Relaxed surfaces of Nb2Si (I4/mcm)

Miller indices refer to the conventional cell with roughly a = 6.2 Å, c = 5.1 Å. A slab's termination, or an adsorbate's site, needn't be the most stable one. Unless it was free, the lattice is the bulk crystal's, which may come from another functional.

A (521) slab (40 Nb and 20 Si atoms), relaxed in r2SCAN:
60
Lattice="8.8259 0 0 -2.1165 9.8853 0 0 0 25.4272" pbc="T T F"
Si 3.303 1.659 7.392
Nb 5.532 0.129 7.714
Nb 4.744 7.225 7.787
Nb 2.167 7.378 7.795
Si 5.45 2.771 7.85
Nb 3.337 4.248 8.017
Si 7.811 4 8.431
Nb 1.175 2.478 8.729
Nb 0.527 9.477 8.823
Si 1.085 5.148 8.856
Nb 6.211 9.475 8.902
Nb -1.049 6.656 9
Nb 5.618 4.714 9.689
Si 3.385 6.199 9.714
Nb 7.037 1.815 9.76
Nb 4.04 1.88 9.961
Nb 3.404 8.841 10.112
Si 5.585 7.334 10.224
Nb 1.134 7.001 10.845
Si -1.019 8.551 10.756
Nb 2.59 4.104 10.997
Nb -0.295 4.186 11.01
Nb 1.183 1.269 11.174
Si 1.207 9.626 11.339
Si 5.571 0.927 11.879
Nb 5.635 9.302 12.001
Nb 7.111 6.389 12.122
Nb 4.103 6.434 12.193
Nb 5.572 3.536 12.268
Si 7.784 2.042 12.384
Si 1.145 3.172 13.043
Nb 3.357 1.679 13.159
Nb 2.709 8.665 13.235
Nb -0.299 8.71 13.305
Nb 1.178 5.798 13.427
Si 3.358 4.287 13.548
Si 5.606 5.473 14.088
Nb 7.746 3.945 14.254
Nb 0.398 1.029 14.417
Nb 6.339 1.11 14.43
Nb 5.678 8.099 14.583
Si -0.994 6.548 14.671
Si 1.228 7.766 15.203
Nb 3.408 6.259 15.316
Nb 4.889 3.334 15.467
Nb 3.311 0.5 15.738
Nb 1.892 3.399 15.667
Si 3.427 8.901 15.713
Nb -0.965 8.443 16.427
Nb 0.601 5.624 16.525
Si 7.843 0.066 16.571
Nb 6.285 5.622 16.605
Nb 7.753 2.736 16.699
Si 1.118 1.214 16.996
Nb 5.591 0.966 17.41
Si 3.478 2.443 17.577
Nb 4.645 7.721 17.632
Nb 2.069 7.875 17.641
Nb 3.396 5.085 17.713
Si 5.626 3.555 18.035

A (431) slab (36 Nb and 18 Si atoms), relaxed in r2SCAN:
54
Lattice="5.0659 0 0 -1.1097 16.052 0 0 0 25.2517" pbc="T T F"
Si 1.955 4.54 7.53
Nb 3.234 2.239 7.746
Nb 2.219 11.879 7.825
Si 0.716 2.37 7.941
Nb 4.32 10.734 8.144
Nb 4.443 4.665 8.363
Si 4.468 0.059 8.56
Nb -0.545 13.702 8.684
Nb 4.511 7.713 9.008
Si 1.994 14.106 9.15
Nb 1.92 6.418 9.284
Nb 1.901 0.42 9.454
Nb 1.965 9.545 9.654
Si 0.756 11.894 9.947
Nb 1.954 3.569 10.049
Nb 4.452 2.135 10.333
Si -0.585 9.814 10.522
Nb 3.256 12.188 10.696
Nb 4.421 5.365 11.004
Nb 3.329 15.311 11.149
Si 3.175 7.71 11.195
Nb 0.724 13.967 11.565
Si 1.897 5.578 11.781
Nb 0.64 7.918 11.871
Nb 1.909 1.119 12.14
Si 0.624 3.45 12.354
Nb 0.755 11.069 12.426
Nb 3.201 9.751 12.826
Si 4.442 1.318 12.898
Nb 3.156 3.649 13.111
Nb 3.316 12.902 13.381
Si 2.06 15.242 13.47
Nb 3.232 6.853 13.687
Nb 0.627 5.509 14.103
Si 0.782 13.11 14.057
Nb -0.465 15.455 14.248
Nb 0.7 8.632 14.555
Si -0.525 11.006 14.729
Nb 0.613 2.633 14.918
Nb 3.112 1.199 15.203
Si 3.2 8.926 15.305
Nb 1.991 11.275 15.598
Nb 3.165 4.348 15.798
Nb 2.036 14.402 15.967
Si 1.962 6.714 16.101
Nb -0.555 13.107 16.244
Nb 4.501 7.118 16.568
Si 0.598 4.709 16.691
Nb 0.622 0.103 16.889
Nb -0.364 10.085 17.108
Si 4.349 2.398 17.31
Nb 1.738 8.941 17.426
Nb 1.832 2.529 17.506
Si 3.111 0.228 17.722

A (413) slab (40 Nb and 20 Si atoms), relaxed in r2SCAN:
60
Lattice="5.0659 0 0 1.3784 17.1436 0 0 0 26.602" pbc="T T F"
Si 4.522 14.923 7.371
Nb 3.014 0.297 7.885
Nb 1.915 15.526 8.082
Si 4.377 2.551 8.366
Nb 5.771 12.984 8.747
Si 3.243 13.457 8.907
Nb 4.454 5.07 8.953
Nb 1.856 3.188 9.111
Nb 3.205 10.846 9.071
Si 0.612 7.443 9.46
Nb 0.58 0.587 9.687
Nb 5.691 10.05 9.951
Nb 4.49 15.665 9.967
Nb 3.159 8.025 10.12
Si 3.128 1.204 10.249
Nb 1.873 5.391 10.721
Si 1.934 12.18 10.842
Nb 4.429 3.371 11.038
Nb 1.944 14.769 11.021
Si 4.416 6.032 11.302
Nb 4.445 12.804 11.279
Si 3.21 16.928 11.905
Nb 3.153 10.139 11.965
Nb 5.703 8.149 12.12
Nb 1.804 2.43 12.151
Nb 4.366 0.357 12.411
Si 5.688 10.78 12.474
Si 3.101 4.59 12.981
Nb 4.497 14.939 13.13
Nb 3.08 7.214 13.242
Nb 1.986 12.876 13.36
Nb 0.569 5.151 13.472
Si 1.965 15.5 13.621
Si 4.443 9.309 14.128
Nb 4.387 2.589 14.191
Nb 1.883 0.516 14.451
Nb 4.428 11.941 14.482
Nb 1.913 9.95 14.637
Si 1.856 3.162 14.697
Nb 0.621 7.286 15.323
Si 5.716 14.058 15.3
Nb 3.122 5.32 15.581
Nb 5.703 16.718 15.564
Si 3.132 7.909 15.76
Nb 3.193 14.699 15.881
Si 0.56 1.742 16.353
Nb 1.907 12.065 16.482
Nb 0.576 4.425 16.635
Nb 4.441 10.039 16.651
Nb 3.107 2.358 16.915
Si 4.454 12.647 17.142
Nb 1.861 9.243 17.532
Nb 3.21 16.902 17.491
Nb 5.678 15.02 17.649
Si 1.822 6.632 17.695
Nb 4.361 7.105 17.855
Si 4.376 0.395 18.237
Nb 3.151 4.563 18.52
Nb 0.673 2.649 18.717
Si 0.543 5.167 19.231

A (314) slab (40 Nb and 20 Si atoms), relaxed in r2SCAN:
60
Lattice="5.0659 0 0 2.4881 18.0447 0 0 0 24.7765" pbc="T T F"
Si 4.538 17.088 7.447
Si 5.872 8.24 7.548
Nb 7.103 16.338 7.703
Nb 0.649 1.244 7.81
Nb 1.897 5.893 7.948
Nb 3.323 9.102 8.062
Si 2.032 3.388 8.426
Si 5.734 12.507 8.518
Nb 3.24 11.795 8.584
Nb 4.393 14.755 8.63
Nb 3.244 1.06 8.779
Nb 4.568 4.12 8.816
Nb 4.428 6.907 9.438
Nb 5.721 10.046 9.436
Si 1.889 7.715 9.737
Si 5.694 16.669 9.785
Nb 7.026 14.384 9.915
Nb 3.183 17.413 9.885
Nb 0.737 2.188 10.563
Nb 1.921 5.174 10.565
Si 3.259 2.894 10.717
Si 1.92 11.902 10.819
Nb 3.291 9.617 10.935
Nb 4.466 12.602 10.997
Nb 3.213 0.413 11.687
Nb 4.452 15.365 11.701
Si 3.226 7.139 11.818
Si 6.99 16.148 11.892
Nb 4.525 4.852 11.972
Nb 5.75 7.893 12.011
Nb 5.76 10.616 12.765
Nb 1.919 13.658 12.805
Si 4.52 2.361 12.884
Si 3.218 11.371 12.958
Nb 0.743 0.051 13.09
Nb 1.992 3.144 13.075
Nb 1.978 5.907 13.779
Nb 3.153 8.892 13.841
Si 4.524 6.607 13.958
Si 3.185 15.615 14.059
Nb 4.523 13.336 14.212
Nb 5.708 16.321 14.213
Nb 3.261 1.096 14.891
Nb 4.484 4.125 14.861
Si 0.751 1.84 14.991
Si 4.555 10.795 15.04
Nb 5.789 8.463 15.341
Nb 2.017 11.603 15.338
Nb 6.942 14.389 15.96
Nb 3.201 17.449 15.997
Nb 2.051 3.754 16.147
Nb 3.204 6.714 16.192
Si 5.776 6.002 16.258
Si 4.413 15.121 16.35
Nb 3.121 9.407 16.715
Nb 4.547 12.616 16.828
Nb 5.796 17.266 16.966
Nb 4.407 2.171 17.074
Si 5.638 10.269 17.228
Si 1.907 1.421 17.33

A (310) slab (24 Nb and 12 Si atoms), relaxed in r2SCAN:
36
Lattice="5.1104 0 0 -2.5552 9.781 0 0 0 25.2365" pbc="T T F"
Si 1.208 2.049 7.604
Si 3.902 2.049 7.604
Nb 2.555 6.238 7.576
Nb 2.555 9.455 7.688
Nb 0 4.364 8.123
Nb 0 7.484 8.233
Nb 2.555 0.341 9.133
Nb 2.555 3.557 9.314
Si -1.289 5.844 9.792
Si 1.289 5.844 9.792
Nb 2.555 8.158 9.948
Nb 0 1.686 9.982
Nb 0 4.157 11.342
Nb 0 7.509 11.36
Si 1.298 0.044 11.564
Si 3.813 0.044 11.564
Nb 2.555 2.351 11.913
Nb 2.555 5.531 12.06
Nb 2.555 8.163 13.177
Nb 0 1.562 13.323
Si 1.258 3.868 13.672
Si 3.853 3.868 13.672
Nb 0 6.185 13.876
Nb 0 9.537 13.895
Nb 2.555 2.226 15.255
Nb 2.555 5.535 15.288
Si -1.289 7.85 15.444
Si 1.289 7.85 15.444
Nb 0 0.355 15.922
Nb 0 3.572 16.104
Nb 0 6.209 17.004
Nb 0 9.329 17.113
Nb 2.555 4.239 17.548
Si 1.347 1.864 17.633
Si 3.763 1.864 17.633
Nb 2.555 7.455 17.66

A (213) slab (32 Nb and 16 Si atoms), relaxed in r2SCAN:
48
Lattice="5.0659 0 0 -1.2889 13.3068 0 0 0 25.6591" pbc="T T F"
Si -0.488 13.144 7.382
Nb 3.315 0.729 7.818
Si 0.68 4.103 7.933
Nb 0.629 10.855 7.966
Nb 3.235 3.398 8.111
Nb 4.378 6.279 8.221
Si 0.749 8.412 8.647
Nb 3.29 9.164 8.988
Nb 0.654 1.776 9.131
Nb 1.934 6.127 9.186
Nb 3.129 11.971 9.362
Si 0.59 12.792 9.61
Si 1.946 3.733 10.323
Nb 4.499 4.48 10.417
Nb 0.624 10.336 10.637
Nb 3.286 1.456 10.663
Nb -0.546 7.353 10.88
Si 1.975 8.093 10.973
Si 1.935 12.376 11.731
Nb -0.603 13.134 11.872
Nb 1.929 5.689 12.113
Nb 3.248 10.13 12.075
Nb 0.67 2.629 12.368
Si 3.209 3.391 12.482
Si 3.236 7.721 13.177
Nb 0.709 8.483 13.291
Nb 4.515 5.423 13.546
Nb 3.196 0.982 13.584
Nb 0.693 11.284 13.787
Si 3.22 12.042 13.928
Si 4.469 3.019 14.686
Nb 1.924 3.759 14.779
Nb 0.755 0.776 15.022
Nb 3.158 9.656 14.996
Nb 1.945 6.631 15.242
Si -0.567 7.378 15.336
Si -0.5 11.627 16.049
Nb 2.026 12.448 16.297
Nb 4.511 4.985 16.473
Nb 0.724 9.336 16.529
Nb 3.155 1.948 16.671
Si 0.629 2.7 17.012
Nb 2.067 4.832 17.438
Nb 3.209 7.714 17.548
Nb 0.75 0.257 17.693
Si 0.698 7.009 17.726
Nb 3.129 10.383 17.841
Si 0.578 11.275 18.278

A (201) slab (32 Nb and 16 Si atoms), relaxed in r2SCAN:
48
Lattice="6.1861 0 0 0 11.9471 0 0 0 24.4508" pbc="T T F"
Si 6.156 4.285 7.531
Si 3.123 10.258 7.531
Nb 4.038 2.509 7.699
Nb 5.241 8.482 7.699
Nb 4.171 5.898 7.916
Nb 5.108 11.872 7.916
Si 0.141 2.106 8.731
Si 2.953 8.079 8.731
Nb 2.154 0.428 8.786
Nb 0.939 6.402 8.786
Nb 2.148 3.739 9.118
Nb 0.945 9.712 9.118
Nb 5.207 4.232 10.037
Nb 4.073 10.206 10.037
Si 3.091 5.9 10.258
Si 0.002 11.873 10.258
Nb 4.149 1.518 10.409
Nb 5.13 7.492 10.409
Nb 0.981 2.145 11.302
Nb 2.112 8.119 11.302
Si 3.127 3.702 11.582
Si 6.152 9.676 11.582
Nb 1.024 5.32 11.76
Nb 2.069 11.293 11.76
Nb 4.117 5.891 12.691
Nb 5.162 11.865 12.691
Si 3.059 1.535 12.869
Si 0.034 7.508 12.869
Nb 5.205 3.092 13.148
Nb 4.074 9.065 13.148
Nb 2.037 3.719 14.042
Nb 1.056 9.692 14.042
Si 6.184 5.311 14.193
Si 3.095 11.284 14.193
Nb 0.98 1.005 14.414
Nb 2.114 6.978 14.414
Nb 4.038 1.499 15.333
Nb 5.241 7.472 15.333
Si 6.046 3.131 15.72
Nb 4.032 4.809 15.665
Si 3.234 9.105 15.72
Nb 5.247 10.783 15.665
Nb 1.078 5.313 16.535
Nb 2.015 11.286 16.535
Nb 2.148 2.729 16.752
Nb 0.945 8.702 16.752
Si 0.03 0.953 16.92
Si 3.063 6.926 16.92

A (213) slab (32 Nb and 16 Si atoms), relaxed in r2SCAN:
48
Lattice="5.0659 0 0 -1.2889 13.3068 0 0 0 26.3584" pbc="T T F"
Si 0.78 12.632 7.615
Nb 0.719 1.581 7.869
Nb 3.34 11.872 7.928
Si 2.065 3.813 8.307
Nb 3.242 1.448 8.802
Nb -0.434 4.585 8.814
Nb 0.635 10.377 8.946
Si 1.975 8.104 9.062
Nb -0.512 7.394 9.164
Si 1.925 12.387 9.968
Nb -0.582 13.131 10.007
Nb 1.94 5.695 10.157
Nb 3.261 10.104 10.272
Nb 0.692 2.702 10.471
Si 3.205 3.404 10.636
Si 3.195 7.693 11.364
Nb 0.673 8.399 11.508
Nb -0.507 5.45 11.693
Nb 3.223 1.004 11.77
Nb 0.7 11.244 11.978
Si 3.232 12.018 12.098
Si 4.526 3.061 12.804
Nb 1.988 3.808 12.945
Nb 0.74 0.775 13.151
Nb 3.216 9.605 13.207
Nb 1.968 6.572 13.413
Si -0.569 7.319 13.554
Si -0.565 11.669 14.26
Nb 1.967 12.443 14.38
Nb 0.733 9.376 14.588
Nb 4.463 4.93 14.665
Nb 3.283 1.981 14.85
Si 0.761 2.687 14.995
Si 0.751 6.976 15.722
Nb 3.264 7.678 15.887
Nb 0.696 0.276 16.087
Nb 2.016 4.685 16.202
Nb 3.249 10.556 16.351
Si 0.742 11.3 16.39
Nb 4.468 2.986 17.195
Si 1.981 2.276 17.296
Nb 3.321 0.003 17.412
Nb 4.391 5.795 17.545
Nb 0.714 8.932 17.557
Si 1.891 6.567 18.052
Nb -0.673 11.815 18.43
Nb 3.237 8.799 18.49
Si 1.887 11.055 18.744

A (510) slab (72 Nb and 36 Si atoms), relaxed in r2SCAN:
108
Lattice="10.2209 0 0 -2.5552 15.7714 0 0 0 25.6552" pbc="T T F"
Nb 2.556 14.904 7.735
Nb 7.666 14.904 7.735
Si 1.209 1.428 7.881
Si 3.901 1.428 7.881
Si 6.32 1.428 7.881
Si 9.011 1.428 7.881
Nb -0.001 12.918 8.139
Nb 5.109 12.918 8.139
Nb 2.555 5.464 8.419
Nb 7.665 5.464 8.419
Nb 0 3.6 8.716
Nb 5.111 3.6 8.716
Nb 2.555 8.485 8.894
Nb 7.666 8.485 8.894
Si -1.28 10.798 8.906
Si 1.28 10.798 8.907
Si 3.83 10.798 8.906
Si 6.39 10.798 8.907
Nb 0 6.609 9.209
Nb 5.111 6.609 9.209
Nb 0 15.325 9.217
Nb 5.11 15.325 9.217
Nb 2.555 13.092 9.672
Nb 7.666 13.092 9.672
Nb 2.555 2.615 9.838
Nb 7.666 2.615 9.838
Nb 0 0.671 10.176
Nb 5.11 0.671 10.176
Nb 0 9.013 10.49
Nb 5.11 9.013 10.49
Si 1.289 4.807 10.575
Si 3.822 4.807 10.574
Si 6.399 4.807 10.575
Si 8.932 4.807 10.574
Nb 0 12.2 10.846
Nb 5.11 12.2 10.846
Nb 2.555 7.038 11.048
Nb 7.666 7.038 11.048
Nb 2.555 10.35 11.256
Nb 7.666 10.35 11.256
Si -1.269 14.565 11.509
Si 1.269 14.565 11.509
Si 3.842 14.565 11.509
Si 6.379 14.565 11.509
Nb 0 2.954 11.887
Nb 5.111 2.954 11.887
Nb 2.555 1.056 12.22
Nb 7.666 1.056 12.22
Nb 0 6.219 12.368
Nb 5.11 6.219 12.368
Nb 2.555 4.287 12.787
Nb 7.666 4.287 12.787
Si -1.272 8.492 12.828
Si 1.272 8.492 12.828
Si 3.838 8.492 12.828
Si 6.382 8.492 12.828
Nb 2.555 12.697 12.868
Nb 7.666 12.697 12.868
Nb 0 10.766 13.287
Nb 5.111 10.766 13.287
Nb 0 0.157 13.435
Nb 5.111 0.157 13.435
Nb 0 14.031 13.768
Nb 5.11 14.031 13.768
Si 1.269 2.419 14.146
Si 3.842 2.419 14.146
Si 6.379 2.419 14.146
Si 8.952 2.419 14.146
Nb 2.555 6.635 14.399
Nb 7.666 6.635 14.399
Nb 2.555 9.947 14.608
Nb 7.666 9.947 14.608
Nb 0 4.785 14.809
Nb 5.11 4.785 14.809
Si -1.289 12.178 15.081
Si 1.289 12.178 15.081
Si 3.822 12.178 15.081
Si 6.399 12.178 15.081
Nb 0 7.972 15.165
Nb 5.111 7.972 15.165
Nb 2.555 0.542 15.479
Nb 7.666 0.542 15.479
Nb 2.555 14.369 15.818
Nb 7.665 14.369 15.818
Nb 2.555 3.892 15.983
Nb 7.666 3.892 15.983
Nb 0 1.659 16.439
Nb 5.111 1.659 16.439
Nb 0 10.375 16.446
Nb 5.11 10.375 16.446
Si 1.28 6.187 16.749
Si 3.831 6.187 16.749
Si 6.391 6.187 16.749
Si 8.941 6.187 16.749
Nb 2.555 8.499 16.761
Nb 7.666 8.499 16.761
Nb 0 13.384 16.939
Nb 5.11 13.384 16.939
Nb 2.555 11.521 17.236
Nb 7.666 11.521 17.236
Nb 0.001 4.067 17.516
Nb 5.111 4.067 17.516
Si -1.209 15.557 17.774
Si 1.21 15.557 17.774
Si 3.901 15.557 17.774
Si 6.32 15.557 17.774
Nb 2.555 2.08 17.92
Nb 7.665 2.08 17.92

A (314) slab (40 Nb and 20 Si atoms), relaxed in r2SCAN:
60
Lattice="5.0659 0 0 2.4881 18.0447 0 0 0 25.4768" pbc="T T F"
Si 3.299 17.793 7.395
Nb 4.352 15.424 7.802
Nb 3.321 0.628 7.915
Si 0.687 3.975 8.295
Si 4.499 12.915 8.324
Nb 3.244 3.26 8.402
Nb 4.361 6.116 8.714
Nb 1.976 13.797 8.779
Nb 5.746 10.655 8.855
Nb 0.661 1.555 9.291
Si 5.803 8.171 9.345
Nb 6.9 16.472 9.258
Si 4.367 17.269 9.577
Nb 1.944 5.873 9.719
Nb 3.269 8.884 9.727
Nb 3.193 11.653 10.347
Nb 4.395 14.753 10.41
Si 1.95 3.401 10.638
Si 5.716 12.487 10.59
Nb 3.297 1.11 10.793
Nb 4.501 4.141 10.793
Nb 4.502 6.95 11.475
Nb 5.69 9.964 11.468
Si 1.957 7.687 11.648
Si 5.716 16.686 11.659
Nb 7.032 14.398 11.814
Nb 3.174 17.433 11.862
Nb 0.684 2.14 12.588
Nb 1.914 5.197 12.578
Si 1.942 11.904 12.697
Si 3.214 2.904 12.78
Nb 3.241 9.61 12.899
Nb 4.472 12.667 12.889
Nb 4.469 15.42 13.615
Nb 3.189 0.409 13.663
Si 3.199 7.12 13.829
Si 6.994 16.166 13.818
Nb 4.532 4.844 14.009
Nb 5.719 7.857 14.002
Nb 5.721 10.667 14.684
Nb 6.925 13.698 14.684
Si 3.205 11.406 14.839
Si 4.505 2.32 14.887
Nb 0.761 0.055 15.066
Nb 1.962 3.154 15.13
Nb 1.886 5.923 15.75
Nb 3.211 8.935 15.758
Si 3.276 15.583 15.9
Si 4.418 6.637 16.132
Nb 4.494 13.252 16.186
Nb 5.809 16.38 16.219
Nb 4.475 4.153 16.622
Nb 3.18 1.011 16.698
Nb 5.86 8.692 16.762
Nb 1.911 11.548 17.075
Si 0.657 1.893 17.153
Si 4.468 10.832 17.181
Nb 6.9 14.179 17.562
Nb 3.291 17.428 17.675
Si 4.345 15.059 18.082
